Relaxed crystal structures

EuS (Fm-3m), relaxed in HSE06:
{"group": "Fm-3m", "cell": {"a": 5.974}, "sites": [["Eu", "4a", 0, 0, 0], ["S", "4b", 0.5, 0.5, 0.5]]}

EuSi2S2 (P-3m1), relaxed in r2SCAN:
{"group": "P-3m1", "cell": {"a": 4.085, "c": 8.221}, "sites": [["Eu", "1b", 0, 0, 0.5], ["Si", "2d", "1/3", "2/3", 0.041], ["S", "2d", "1/3", "2/3", 0.3039]]}

Li4Si2S3 (P-3m1), relaxed in r2SCAN:
{"group": "P-3m1", "cell": {"a": 3.991, "c": 11.442}, "sites": [["Li", "2c", 0, 0, 0.2734], ["Li", "2d", "1/3", "2/3", 0.4326], ["Si", "2d", "1/3", "2/3", 0.0323], ["S", "2d", "1/3", "2/3", 0.2199], ["S", "1b", 0, 0, 0.5]]}

Li2EuS2 (P-3m1), relaxed in r2SCAN:
{"group": "P-3m1", "cell": {"a": 4.1, "c": 6.773}, "sites": [["Li", "2d", "2/3", "1/3", 0.3793], ["Eu", "1a", 0, 0, 0], ["S", "2d", "1/3", "2/3", 0.2577]]}

SiS2 (I212121), relaxed in r2SCAN:
{"group": "I2_12_12_1", "cell": {"a": 5.188, "b": 5.59, "c": 17.841}, "sites": [["Si", "4c", 0, 0.25, 0.0614], ["Si", "4c", 0.5, 0.25, 0.1878], ["S", "4b", 0.25, 0.0119, 0], ["S", "8d", 0.2371, 0.4787, 0.1281], ["S", "4a", 0.2714, 0, 0.25]]}
